Relaxed structures: I4/mmm ZrAl3(101) on P-4m2 AlInP2(112) [zincblende (110)]

4 cells of ZrAl3(101) on 3 of AlInP2(112), with [010] along [11-1]; the film is strained by +0.4% and −3.8% in the plane and +1.1% along its normal. The learned potential PET-MAD placed the film on the substrate, for up to three pairs of terminations. DFT then relaxed up to 6 Å on each side of the interface, with the rest of the substrate held and the rest of the film rigid, and the same atoms of each slab alone.

The interface (99 Al, 27 In, 54 P and 24 Zr atoms), relaxed in r2SCAN+rVV10:
204
Lattice="0 8.0216 0 -16.9689 0 0 0 0 43.2" pbc="T T F"
P -12.788 5.844 7.05
P -7.132 5.844 7.05
P -1.476 5.844 7.05
P -12.989 2.04 7.212
P -7.332 2.04 7.212
P -1.676 2.04 7.212
In -11.705 7.989 7.729
In -6.048 7.989 7.729
In -0.392 7.989 7.729
Al -11.735 3.911 7.775
Al -6.079 3.911 7.775
Al -0.423 3.911 7.775
In -14.143 5.938 9.225
In -8.487 5.938 9.225
In -2.831 5.938 9.225
Al -14.154 1.945 9.273
Al -8.498 1.945 9.273
Al -2.841 1.945 9.273
P -15.575 3.85 9.251
P -9.918 3.85 9.251
P -4.262 3.85 9.251
P -15.546 0.022 9.443
P -9.89 0.022 9.443
P -4.234 0.022 9.443
P -12.744 1.855 11.226
P -7.088 1.855 11.226
P -1.431 1.855 11.226
In -11.338 3.963 11.368
In -5.681 3.963 11.368
In -0.025 3.963 11.368
P -12.769 6.053 11.396
P -7.113 6.053 11.396
P -1.456 6.053 11.396
Al -11.328 7.956 11.36
Al -5.671 7.956 11.36
Al -0.015 7.956 11.36
In -14.141 1.949 13.34
In -8.485 1.949 13.34
In -2.828 1.949 13.34
Al -14.141 5.96 13.34
Al -8.485 5.96 13.34
Al -2.828 5.96 13.34
P -15.555 7.875 13.25
P -9.899 7.875 13.25
P -4.242 7.875 13.25
P -15.555 4.045 13.43
P -9.899 4.045 13.43
P -4.242 4.045 13.43
Al -11.313 3.966 15.346
Al -5.656 3.966 15.346
Al 0 3.966 15.346
P -12.727 5.881 15.256
P -7.07 5.881 15.256
P -1.414 5.881 15.256
In -11.313 7.977 15.346
In -5.656 7.977 15.346
In 0 7.977 15.346
P -12.727 2.051 15.436
P -7.07 2.051 15.436
P -1.414 2.051 15.436
P -15.555 3.887 17.261
P -9.899 3.887 17.261
P -4.242 3.887 17.261
P -15.555 0.057 17.441
P -9.899 0.057 17.441
P -4.242 0.057 17.441
Al -14.141 1.972 17.351
Al -8.485 1.972 17.351
Al -2.828 1.972 17.351
In -14.141 5.983 17.351
In -8.485 5.983 17.351
In -2.828 5.983 17.351
P -1.389 1.889 19.233
P -12.743 1.894 19.31
P -7.093 1.884 19.269
In -5.697 3.98 19.295
Al -5.707 7.989 19.271
In -16.958 3.985 19.382
In -11.271 3.979 19.406
P -1.407 6.067 19.435
Al -11.32 7.987 19.368
Al -0.021 7.981 19.351
P -12.742 6.061 19.504
P -7.082 6.077 19.459
P -4.246 7.893 21.068
P -9.796 7.889 21.244
In -14.305 1.982 21.322
In -2.87 1.965 21.266
P -4.24 4.076 21.31
Al -2.871 5.995 21.31
P -15.685 7.874 21.341
Al -14.246 5.965 21.38
In -8.344 1.963 21.475
P -9.732 4.092 21.465
Al -8.321 6.006 21.494
P -15.704 4.085 21.586
P -12.723 2.208 23.319
Al -11.156 4.044 23.325
Al -5.456 4.023 23.32
P -12.868 5.79 23.333
In -5.394 7.981 23.27
P -1.791 5.923 23.428
In -11.012 7.987 23.387
P -1.683 2.082 23.491
P -7.038 5.904 23.586
P -6.949 2.102 23.663
Al -0.029 4.024 23.732
In -16.697 7.957 23.713
Al -13.763 3.992 24.97
Al -4.96 2.009 25.122
Al -4.995 5.973 25.13
Al -13.669 7.982 25.203
Zr -2.893 4.001 25.269
Zr -2.84 7.993 25.276
Zr -11.493 1.993 25.536
Zr -11.505 5.998 25.539
Al -9.535 4 25.704
Al -0.874 1.995 25.838
Al -0.869 5.981 25.8
Al -9.508 8.002 25.838
Zr -7.637 2.001 26.295
Zr -7.641 5.987 26.29
Zr -16.084 3.993 26.495
Zr -16.069 7.998 26.527
Al -5.514 3.991 26.91
Al -5.506 8.002 26.892
Al -14.018 2.001 26.993
Al -14.019 5.975 27.005
Al -3.412 1.983 27.348
Al -3.413 6 27.344
Al -12.063 3.994 27.397
Al -11.976 8.001 27.443
Al -9.937 2.006 27.839
Al -1.468 3.993 27.816
Al -9.935 5.978 27.833
Al -1.465 7.999 27.812
Al -7.886 3.993 28.325
Al -7.889 8.002 28.318
Al -16.396 1.991 28.42
Al -16.397 5.988 28.419
Al -5.918 1.982 28.824
Al -5.92 6 28.821
Al -14.421 3.988 28.908
Al -14.404 8.001 28.891
Zr -12.256 1.992 29.413
Zr -3.794 3.994 29.359
Zr -12.254 5.992 29.414
Zr -3.792 8.001 29.358
Al -1.909 1.986 29.841
Al -1.909 5.997 29.845
Al -10.379 3.991 29.86
Al -10.375 8.003 29.855
Zr -8.482 1.986 30.26
Zr -0.019 3.99 30.293
Zr -8.483 5.995 30.259
Zr -0.017 8.001 30.285
Al -14.862 1.983 30.828
Al -6.377 3.988 30.828
Al -14.862 5.993 30.828
Al -6.377 7.999 30.828
Al -4.411 1.989 31.303
Al -12.895 3.994 31.303
Al -4.411 6 31.303
Al -12.895 8.005 31.303
Al -10.83 1.987 31.817
Al -2.346 3.993 31.817
Al -10.83 5.998 31.817
Al -2.346 8.004 31.817
Al -0.303 1.983 32.326
Al -8.787 3.989 32.326
Al -0.303 5.994 32.326
Al -8.787 8 32.326
Al -6.822 1.983 32.796
Al -15.306 3.989 32.796
Al -6.822 5.994 32.796
Al -15.306 7.999 32.796
Zr -13.191 1.988 33.265
Zr -4.706 3.994 33.265
Zr -13.191 5.999 33.265
Zr -4.706 8.004 33.265
Al -2.831 1.987 33.798
Al -11.316 3.993 33.798
Al -2.831 5.998 33.798
Al -11.316 8.004 33.798
Zr -9.384 1.985 34.263
Zr -0.899 3.991 34.263
Zr -9.384 5.996 34.263
Zr -0.899 8.002 34.263
Al -15.723 1.985 34.715
Al -7.239 3.99 34.715
Al -15.723 5.996 34.715
Al -7.239 8.001 34.715
Al -5.292 1.985 35.277
Al -13.777 3.99 35.277
Al -5.292 5.996 35.277
Al -13.777 8.001 35.277
Al -11.851 1.987 35.858
Al -3.367 3.993 35.858
Al -11.851 5.998 35.858
Al -3.367 8.003 35.858
Al -1.557 1.988 36.204
Al -10.041 3.994 36.204
Al -1.557 5.999 36.204
Al -10.041 8.005 36.204

The strained slab of I4/mmm ZrAl3(101) alone (72 Al and 24 Zr atoms), relaxed in r2SCAN+rVV10:
96
Lattice="0 8.0216 0 -16.9689 0 0 0 0 25.6" pbc="T T F"
Al -4.99 1.981 7.272
Al -13.474 3.987 7.272
Al -4.99 5.992 7.272
Al -13.474 7.998 7.272
Zr -11.481 1.981 7.575
Zr -2.997 3.987 7.575
Zr -11.481 5.992 7.575
Zr -2.997 7.998 7.575
Al -1.046 1.981 7.952
Al -9.531 3.987 7.952
Al -1.046 5.992 7.952
Al -9.531 7.997 7.952
Zr -7.623 1.981 8.454
Zr -16.108 3.987 8.454
Zr -7.623 5.992 8.454
Zr -16.108 7.997 8.454
Al -13.99 1.981 9.043
Al -5.506 3.987 9.043
Al -13.99 5.992 9.043
Al -5.506 7.997 9.043
Al -3.477 1.982 9.527
Al -11.961 3.987 9.527
Al -3.477 5.992 9.527
Al -11.961 7.998 9.527
Al -9.945 1.982 9.944
Al -1.461 3.987 9.944
Al -9.945 5.992 9.944
Al -1.461 7.998 9.944
Al -16.4 1.981 10.44
Al -7.916 3.986 10.44
Al -16.4 5.992 10.44
Al -7.916 7.997 10.44
Al -5.933 1.981 10.963
Al -14.417 3.986 10.963
Al -5.933 5.992 10.963
Al -14.417 7.997 10.963
Zr -12.276 1.982 11.527
Zr -3.791 3.988 11.527
Zr -12.276 5.993 11.527
Zr -3.791 7.998 11.527
Al -1.902 1.982 11.972
Al -10.387 3.987 11.972
Al -1.902 5.992 11.972
Al -10.387 7.998 11.972
Zr -8.493 1.981 12.384
Zr -0.008 3.986 12.384
Zr -8.493 5.991 12.384
Zr -0.008 7.997 12.384
Al -14.86 1.978 12.947
Al -6.375 3.984 12.947
Al -14.86 5.989 12.947
Al -6.375 7.995 12.947
Al -4.409 1.985 13.422
Al -12.894 3.99 13.422
Al -4.409 5.996 13.422
Al -12.894 8.001 13.422
Al -10.829 1.983 13.936
Al -2.344 3.988 13.936
Al -10.829 5.994 13.936
Al -2.344 7.999 13.936
Al -0.301 1.979 14.445
Al -8.785 3.985 14.445
Al -0.301 5.99 14.445
Al -8.785 7.995 14.445
Al -6.82 1.979 14.915
Al -15.304 3.984 14.915
Al -6.82 5.99 14.915
Al -15.304 7.995 14.915
Zr -13.189 1.984 15.384
Zr -4.704 3.989 15.384
Zr -13.189 5.995 15.384
Zr -4.704 8 15.384
Al -2.829 1.983 15.917
Al -11.314 3.988 15.917
Al -2.829 5.994 15.917
Al -11.314 7.999 15.917
Zr -9.382 1.981 16.383
Zr -0.898 3.986 16.383
Zr -9.382 5.992 16.383
Zr -0.898 7.997 16.383
Al -15.722 1.981 16.834
Al -7.237 3.986 16.834
Al -15.722 5.992 16.834
Al -7.237 7.997 16.834
Al -5.29 1.98 17.396
Al -13.775 3.986 17.396
Al -5.29 5.991 17.396
Al -13.775 7.997 17.396
Al -11.85 1.983 17.977
Al -3.365 3.988 17.977
Al -11.85 5.994 17.977
Al -3.365 7.999 17.977
Al -1.555 1.984 18.323
Al -10.04 3.99 18.323
Al -1.555 5.995 18.323
Al -10.04 8 18.323

The interface (99 Al, 27 In, 54 P and 24 Zr atoms), relaxed in r2SCAN+rVV10:
204
Lattice="0 8.0216 0 -16.9689 0 0 0 0 43.2" pbc="T T F"
P -12.788 5.844 7.197
P -7.132 5.844 7.197
P -1.476 5.844 7.197
P -12.989 2.04 7.359
P -7.332 2.04 7.359
P -1.676 2.04 7.359
Al -11.735 3.911 7.922
Al -6.079 3.911 7.922
Al -0.423 3.911 7.922
In -11.705 7.989 7.876
In -6.048 7.989 7.876
In -0.392 7.989 7.876
Al -14.154 1.945 9.42
Al -8.498 1.945 9.42
Al -2.841 1.945 9.42
P -15.575 3.85 9.398
P -9.918 3.85 9.398
P -4.262 3.85 9.398
In -14.143 5.938 9.372
In -8.487 5.938 9.372
In -2.831 5.938 9.372
P -15.546 0.022 9.59
P -9.89 0.022 9.59
P -4.234 0.022 9.59
P -12.744 1.855 11.373
P -7.088 1.855 11.373
P -1.431 1.855 11.373
In -11.338 3.963 11.515
In -5.681 3.963 11.515
In -0.025 3.963 11.515
P -12.769 6.053 11.543
P -7.113 6.053 11.543
P -1.456 6.053 11.543
Al -11.328 7.956 11.507
Al -5.671 7.956 11.507
Al -0.015 7.956 11.507
P -15.555 7.875 13.397
P -9.899 7.875 13.397
P -4.242 7.875 13.397
In -14.141 1.949 13.487
In -8.485 1.949 13.487
In -2.828 1.949 13.487
Al -14.141 5.96 13.487
Al -8.485 5.96 13.487
Al -2.828 5.96 13.487
P -15.555 4.045 13.577
P -9.899 4.045 13.577
P -4.242 4.045 13.577
P -12.727 5.881 15.403
P -7.07 5.881 15.403
P -1.414 5.881 15.403
Al -11.313 3.966 15.493
Al -5.656 3.966 15.493
Al 0 3.966 15.493
In -11.313 7.977 15.493
In -5.656 7.977 15.493
In 0 7.977 15.493
P -12.727 2.051 15.583
P -7.07 2.051 15.583
P -1.414 2.051 15.583
P -15.555 3.887 17.408
P -9.899 3.887 17.408
P -4.242 3.887 17.408
Al -14.141 1.972 17.498
Al -8.485 1.972 17.498
Al -2.828 1.972 17.498
In -14.141 5.983 17.498
In -8.485 5.983 17.498
In -2.828 5.983 17.498
P -15.555 0.057 17.588
P -9.899 0.057 17.588
P -4.242 0.057 17.588
P -1.385 1.924 19.327
P -12.705 1.795 19.394
P -7.076 1.943 19.432
In -0.079 4.049 19.385
Al -0.007 8.012 19.417
Al -11.328 7.862 19.521
Al -5.652 0.044 19.556
In -11.278 3.872 19.551
In -5.551 4.033 19.639
P -12.723 5.95 19.592
P -7.067 6.082 19.637
P -1.426 6.161 19.582
P -15.619 7.719 21.289
In -8.593 1.712 21.441
In -14.275 1.816 21.354
Al -14.231 5.819 21.417
P -4.218 0.168 21.464
P -15.691 3.958 21.473
Al -8.525 5.742 21.51
Al -2.789 6.314 21.524
P -10.013 7.619 21.512
In -2.481 2.11 21.595
P -3.976 4.289 21.693
P -9.98 3.822 21.756
In -0.26 0.765 23.011
Al -0.073 4.656 23.327
P -7.121 5.321 23.388
P -7.171 1.276 23.472
P -12.923 1.632 23.545
P -12.983 5.462 23.456
Al -11.502 3.579 23.674
P -1.616 6.514 23.712
In -11.411 7.537 23.679
In -4.441 1.083 23.932
Al -4.636 5.079 23.934
P -1.812 3.235 24.407
Al -6.462 3.241 24.726
Al -6.444 7.253 24.724
Al -14.994 1.338 24.776
Al -14.917 5.306 24.843
Al -16.717 7.334 25.434
Al -8.394 1.303 25.491
Al -8.336 5.311 25.469
Al -16.619 3.306 25.556
Al -1.617 1.374 26.032
Al -10.124 3.345 26.021
Al -1.636 5.248 25.972
Al -10.1 7.329 26.107
Zr -12.26 1.357 26.239
Zr -3.866 3.31 26.204
Zr -12.264 5.367 26.231
Zr -3.825 7.253 26.183
Al -14.203 7.373 26.734
Al -5.739 1.277 26.841
Al -14.184 3.36 26.814
Al -5.742 5.301 26.817
Zr -16.062 1.339 27.429
Zr -7.598 3.31 27.388
Zr -16.083 5.376 27.415
Zr -7.591 7.312 27.391
Al -9.755 1.326 27.931
Al -1.239 3.312 27.943
Al -9.748 5.319 27.93
Al -1.261 7.32 27.852
Al -3.257 1.308 28.241
Al -3.239 5.299 28.247
Al -11.735 3.339 28.281
Al -11.755 7.343 28.286
Al -13.694 1.318 28.773
Al -5.223 3.308 28.77
Al -13.697 5.343 28.774
Al -5.217 7.31 28.763
Al -7.276 1.307 29.314
Al -15.768 3.333 29.33
Al -7.277 5.317 29.313
Al -15.778 7.341 29.327
Al -0.836 1.319 29.825
Al -9.31 3.321 29.84
Al -0.832 5.334 29.83
Al -9.314 7.331 29.831
Zr -11.411 1.319 30.339
Zr -2.933 3.319 30.345
Zr -11.41 5.329 30.342
Zr -2.93 7.328 30.323
Al -4.82 1.314 30.783
Al -13.304 3.319 30.783
Al -4.82 5.325 30.783
Al -13.304 7.33 30.783
Zr -15.195 1.315 31.217
Zr -6.711 3.32 31.217
Zr -15.195 5.326 31.217
Zr -6.711 7.331 31.217
Al -8.855 1.316 31.749
Al -0.371 3.321 31.749
Al -8.855 5.327 31.749
Al -0.371 7.332 31.749
Al -2.385 1.319 32.303
Al -10.869 3.324 32.303
Al -2.385 5.329 32.303
Al -10.869 7.335 32.303
Al -12.841 1.318 32.777
Al -4.356 3.324 32.777
Al -12.841 5.329 32.777
Al -4.356 7.334 32.777
Al -6.34 1.317 33.181
Al -14.824 3.323 33.181
Al -6.34 5.328 33.181
Al -14.824 7.334 33.181
Al -16.875 1.315 33.579
Al -8.39 3.321 33.579
Al -16.875 5.326 33.579
Al -8.39 7.331 33.579
Zr -10.506 1.318 34.285
Zr -2.022 3.323 34.285
Zr -10.506 5.329 34.285
Zr -2.022 7.334 34.285
Al -3.931 1.318 34.884
Al -12.415 3.323 34.884
Al -3.931 5.329 34.884
Al -12.415 7.334 34.884
Zr -14.357 1.317 35.11
Zr -5.872 3.322 35.11
Zr -14.357 5.327 35.11
Zr -5.872 7.333 35.11
Al -7.806 1.317 35.512
Al -16.29 3.323 35.512
Al -7.806 5.328 35.512
Al -16.29 7.334 35.512
Al -0.829 1.318 36.067
Al -9.313 3.323 36.067
Al -0.829 5.329 36.067
Al -9.313 7.334 36.067

The strained slab of I4/mmm ZrAl3(101) alone (72 Al and 24 Zr atoms), relaxed in r2SCAN+rVV10:
96
Lattice="0 8.0216 0 -16.9689 0 0 0 0 25.6" pbc="T T F"
Al -14.703 0.692 7.196
Al -6.431 3.293 7.198
Al -14.701 5.897 7.195
Al -6.452 7.304 7.203
Al -8.361 1.295 7.798
Al -8.361 5.292 7.798
Al -16.952 7.304 7.787
Al -0.184 3.293 7.891
Al -1.744 1.243 8.29
Al -10.155 3.293 8.292
Al -1.743 5.343 8.29
Al -10.136 7.304 8.305
Zr -12.26 1.276 8.65
Zr -3.801 3.293 8.641
Zr -12.26 5.31 8.65
Zr -3.839 7.304 8.65
Al -14.268 3.293 8.78
Al -5.764 1.294 9.089
Al -5.763 5.293 9.089
Al -14.139 7.304 9.418
Zr -16.11 1.304 9.725
Zr -16.11 5.283 9.725
Zr -7.633 3.293 9.812
Zr -7.63 7.304 9.818
Al -9.719 1.287 10.252
Al -1.288 3.294 10.314
Al -9.719 5.299 10.252
Al -1.25 7.304 10.251
Al -3.271 1.282 10.642
Al -11.709 3.293 10.617
Al -3.271 5.305 10.642
Al -11.685 7.304 10.662
Al -13.719 1.357 11.127
Al -5.236 3.293 11.133
Al -13.719 5.228 11.127
Al -5.236 7.304 11.138
Al -7.278 1.287 11.7
Al -15.773 3.293 11.663
Al -7.278 5.299 11.7
Al -15.78 7.304 11.678
Al -0.816 1.277 12.192
Al -9.303 3.293 12.214
Al -0.816 5.31 12.192
Al -9.296 7.304 12.224
Zr -11.41 1.294 12.707
Zr -2.925 3.294 12.707
Zr -11.41 5.293 12.707
Zr -2.929 7.305 12.711
Al -4.807 1.286 13.162
Al -13.291 3.292 13.162
Al -4.807 5.297 13.162
Al -13.291 7.303 13.162
Zr -15.182 1.288 13.596
Zr -6.698 3.293 13.596
Zr -15.182 5.298 13.596
Zr -6.698 7.304 13.596
Al -8.843 1.288 14.128
Al -0.358 3.294 14.128
Al -8.843 5.299 14.128
Al -0.358 7.305 14.128
Al -2.372 1.291 14.682
Al -10.856 3.296 14.682
Al -2.372 5.302 14.682
Al -10.856 7.307 14.682
Al -12.828 1.291 15.156
Al -4.343 3.296 15.156
Al -12.828 5.302 15.156
Al -4.343 7.307 15.156
Al -6.327 1.29 15.56
Al -14.811 3.295 15.56
Al -6.327 5.301 15.56
Al -14.811 7.306 15.56
Al -16.862 1.288 15.958
Al -8.378 3.293 15.958
Al -16.862 5.298 15.958
Al -8.378 7.304 15.958
Zr -10.493 1.29 16.664
Zr -2.009 3.296 16.664
Zr -10.493 5.301 16.664
Zr -2.009 7.307 16.664
Al -3.918 1.291 17.263
Al -12.402 3.296 17.263
Al -3.918 5.301 17.263
Al -12.402 7.307 17.263
Zr -14.344 1.289 17.489
Zr -5.859 3.295 17.489
Zr -14.344 5.3 17.489
Zr -5.859 7.306 17.489
Al -7.793 1.29 17.891
Al -16.277 3.295 17.891
Al -7.793 5.301 17.891
Al -16.277 7.306 17.891
Al -0.816 1.29 18.446
Al -9.301 3.296 18.446
Al -0.816 5.301 18.446
Al -9.301 7.307 18.446

The interface (99 Al, 27 In, 54 P and 24 Zr atoms), relaxed in r2SCAN+rVV10:
204
Lattice="0 8.0216 0 -16.9689 0 0 0 0 43.2" pbc="T T F"
P -12.788 5.844 7.163
P -7.132 5.844 7.163
P -1.476 5.844 7.163
P -12.989 2.04 7.325
P -7.332 2.04 7.325
P -1.676 2.04 7.325
In -11.705 7.989 7.842
In -6.048 7.989 7.842
In -0.392 7.989 7.842
Al -11.735 3.911 7.888
Al -6.079 3.911 7.888
Al -0.423 3.911 7.888
In -14.143 5.938 9.339
In -8.487 5.938 9.339
In -2.831 5.938 9.339
Al -14.154 1.945 9.386
Al -8.498 1.945 9.386
Al -2.841 1.945 9.386
P -15.575 3.85 9.365
P -9.918 3.85 9.365
P -4.262 3.85 9.365
P -15.546 0.022 9.557
P -9.89 0.022 9.557
P -4.234 0.022 9.557
P -12.744 1.855 11.34
P -7.088 1.855 11.34
P -1.431 1.855 11.34
In -11.338 3.963 11.482
In -5.681 3.963 11.482
In -0.025 3.963 11.482
P -12.769 6.053 11.509
P -7.113 6.053 11.509
P -1.456 6.053 11.509
Al -11.328 7.956 11.473
Al -5.671 7.956 11.473
Al -0.015 7.956 11.473
P -15.555 7.875 13.364
P -9.899 7.875 13.364
P -4.242 7.875 13.364
In -14.141 1.949 13.454
In -8.485 1.949 13.454
In -2.828 1.949 13.454
P -15.555 4.045 13.544
P -9.899 4.045 13.544
P -4.242 4.045 13.544
Al -14.141 5.96 13.454
Al -8.485 5.96 13.454
Al -2.828 5.96 13.454
P -12.727 5.881 15.369
P -7.07 5.881 15.369
P -1.414 5.881 15.369
P -12.727 2.051 15.549
P -7.07 2.051 15.549
P -1.414 2.051 15.549
Al -11.313 3.966 15.459
Al -5.656 3.966 15.459
Al 0 3.966 15.459
In -11.313 7.977 15.459
In -5.656 7.977 15.459
In 0 7.977 15.459
P -15.555 3.887 17.375
P -9.899 3.887 17.375
P -4.242 3.887 17.375
Al -14.141 1.972 17.465
Al -8.485 1.972 17.465
Al -2.828 1.972 17.465
In -14.141 5.983 17.465
In -8.485 5.983 17.465
In -2.828 5.983 17.465
P -15.555 0.057 17.555
P -9.899 0.057 17.555
P -4.242 0.057 17.555
P -6.992 1.879 19.333
P -12.727 1.869 19.399
P -1.451 1.917 19.394
Al -11.303 7.986 19.443
Al -0.126 7.975 19.38
In -11.326 3.957 19.454
In -5.589 3.977 19.53
In -0.006 4.004 19.48
P -12.683 6.069 19.548
P -6.988 6.076 19.522
Al -5.613 7.987 19.485
P -1.493 6.051 19.606
P -15.63 7.867 21.161
P -9.827 7.878 21.26
In -8.377 1.917 21.42
P -9.701 4.072 21.361
Al -8.373 6.011 21.431
Al -14.094 6.09 21.439
In -14.187 1.911 21.459
In -2.884 1.968 21.482
P -15.467 4.143 21.531
P -4.336 7.89 21.502
Al -2.887 5.984 21.559
P -4.318 4.069 21.749
Al -10.179 3.96 23.611
P -7.372 5.862 23.629
P -13.189 6.637 23.622
In -15.907 7.542 23.625
In -10.816 7.771 23.564
P -1.585 2.024 23.712
P -7.277 2.051 23.724
Al -16.374 4.165 23.715
P -1.685 5.929 23.652
P -12.071 2.25 23.839
In -5.569 7.952 23.807
Al -5.651 3.99 23.883
Al -14.426 1.978 24.208
Al -12.62 4.501 24.523
Al -3.733 2.014 24.869
Al -3.748 5.93 24.878
Al -1.941 3.974 25.33
Al -1.926 8.004 25.283
Al -10.289 1.993 25.509
Al -10.403 5.831 25.489
Zr -8.277 7.937 25.577
Zr -16.745 1.997 25.695
Zr -8.188 3.953 25.655
Zr -16.853 5.994 25.808
Al -6.343 1.943 26.228
Al -14.877 4.066 26.165
Al -6.346 5.98 26.226
Al -14.846 0.017 26.28
Zr -12.952 2.062 26.611
Zr -4.501 3.97 26.668
Zr -13.007 6.051 26.713
Zr -4.468 7.988 26.669
Al -10.838 7.982 27.238
Al -2.358 1.98 27.296
Al -10.818 3.975 27.32
Al -2.376 5.987 27.299
Al -0.372 0.005 27.68
Al -8.747 1.958 27.714
Al -0.357 3.978 27.7
Al -8.802 5.976 27.681
Al -6.826 7.98 28.14
Al -15.28 2.022 28.174
Al -6.824 3.974 28.17
Al -15.303 6.001 28.192
Al -13.238 0.014 28.663
Al -4.772 1.972 28.693
Al -13.272 4.005 28.669
Al -4.769 5.991 28.693
Al -11.271 1.983 29.161
Al -2.803 3.987 29.175
Al -11.279 6.005 29.167
Al -2.798 7.998 29.182
Zr -0.664 1.988 29.689
Zr -9.135 3.987 29.698
Zr -0.664 6.002 29.681
Zr -9.144 7.992 29.673
Al -7.244 1.975 30.147
Al -7.244 5.995 30.144
Al -15.741 3.993 30.181
Al -15.737 8.007 30.164
Zr -13.847 1.984 30.618
Zr -5.363 3.989 30.618
Zr -13.847 5.994 30.618
Zr -5.363 8 30.618
Al -3.252 1.988 31.124
Al -11.737 3.994 31.124
Al -3.252 5.999 31.124
Al -11.737 8.005 31.124
Al -9.733 1.992 31.608
Al -1.248 3.998 31.608
Al -9.733 6.003 31.608
Al -1.248 8.009 31.608
Al -16.165 1.99 32.163
Al -7.681 3.995 32.163
Al -16.165 6.001 32.163
Al -7.681 8.006 32.163
Al -5.685 1.988 32.667
Al -14.17 3.994 32.667
Al -5.685 5.999 32.667
Al -14.17 8.005 32.667
Al -12.18 1.988 33.072
Al -3.696 3.994 33.072
Al -12.18 5.999 33.072
Al -3.696 8.005 33.072
Zr -1.592 1.991 33.507
Zr -10.076 3.996 33.507
Zr -1.592 6.002 33.507
Zr -10.076 8.007 33.507
Al -8.189 1.991 34.231
Al -16.674 3.997 34.231
Al -8.189 6.002 34.231
Al -16.674 8.008 34.231
Zr -14.722 1.99 34.655
Zr -6.238 3.995 34.655
Zr -14.722 6.001 34.655
Zr -6.238 8.006 34.655
Al -4.101 1.99 34.986
Al -12.585 3.995 34.986
Al -4.101 6.001 34.986
Al -12.585 8.006 34.986
Al -10.761 1.989 35.51
Al -2.276 3.995 35.51
Al -10.761 6 35.51
Al -2.276 8.005 35.51
Al -0.318 1.993 36.138
Al -8.802 3.998 36.138
Al -0.318 6.003 36.138
Al -8.802 8.009 36.138

The strained slab of I4/mmm ZrAl3(101) alone (72 Al and 24 Zr atoms), relaxed in r2SCAN+rVV10:
96
Lattice="0 8.0216 0 -16.9689 0 0 0 0 25.6" pbc="T T F"
Al -3.313 1.97 7.206
Al -11.798 3.976 7.206
Al -3.313 5.981 7.206
Al -11.798 7.987 7.206
Al -10.237 1.97 7.59
Al -1.753 3.976 7.59
Al -10.237 5.981 7.59
Al -1.753 7.986 7.59
Zr -16.764 1.97 8.063
Zr -8.28 3.976 8.063
Zr -16.764 5.981 8.063
Zr -8.28 7.987 8.063
Al -6.322 1.97 8.362
Al -14.807 3.976 8.362
Al -6.322 5.981 8.362
Al -14.807 7.986 8.362
Zr -12.902 1.97 8.98
Zr -4.418 3.975 8.98
Zr -12.902 5.981 8.98
Zr -4.418 7.986 8.98
Al -2.292 1.971 9.643
Al -10.776 3.976 9.643
Al -2.292 5.982 9.643
Al -10.776 7.987 9.643
Al -8.755 1.971 9.998
Al -0.271 3.976 9.998
Al -8.755 5.982 9.998
Al -0.271 7.987 9.998
Al -15.248 1.97 10.44
Al -6.763 3.976 10.44
Al -15.248 5.981 10.44
Al -6.763 7.986 10.44
Al -4.753 1.969 10.951
Al -13.238 3.975 10.951
Al -4.753 5.98 10.951
Al -13.238 7.986 10.951
Al -11.24 1.971 11.486
Al -2.756 3.976 11.486
Al -11.24 5.982 11.486
Al -2.756 7.987 11.486
Zr -0.605 1.972 11.992
Zr -9.089 3.978 11.992
Zr -0.605 5.983 11.992
Zr -9.089 7.988 11.992
Al -7.203 1.97 12.453
Al -15.687 3.976 12.453
Al -7.203 5.981 12.453
Al -15.687 7.987 12.453
Zr -13.809 1.968 12.913
Zr -5.325 3.973 12.913
Zr -13.809 5.978 12.913
Zr -5.325 7.984 12.913
Al -3.215 1.972 13.419
Al -11.699 3.978 13.419
Al -3.215 5.983 13.419
Al -11.699 7.989 13.419
Al -9.695 1.976 13.903
Al -1.21 3.982 13.903
Al -9.695 5.987 13.903
Al -1.21 7.993 13.903
Al -16.128 1.974 14.458
Al -7.643 3.979 14.458
Al -16.128 5.985 14.458
Al -7.643 7.99 14.458
Al -5.647 1.972 14.962
Al -14.132 3.978 14.962
Al -5.647 5.983 14.962
Al -14.132 7.989 14.962
Al -12.143 1.972 15.367
Al -3.658 3.978 15.367
Al -12.143 5.983 15.367
Al -3.658 7.989 15.367
Zr -1.554 1.975 15.802
Zr -10.039 3.98 15.802
Zr -1.554 5.986 15.802
Zr -10.039 7.991 15.802
Al -8.151 1.975 16.525
Al -16.636 3.981 16.525
Al -8.151 5.986 16.525
Al -16.636 7.992 16.525
Zr -14.685 1.974 16.95
Zr -6.2 3.979 16.95
Zr -14.685 5.985 16.95
Zr -6.2 7.99 16.95
Al -4.063 1.974 17.281
Al -12.547 3.979 17.281
Al -4.063 5.985 17.281
Al -12.547 7.99 17.281
Al -10.723 1.973 17.804
Al -2.239 3.979 17.804
Al -10.723 5.984 17.804
Al -2.239 7.989 17.804
Al -0.28 1.977 18.433
Al -8.764 3.982 18.433
Al -0.28 5.987 18.433
Al -8.764 7.993 18.433
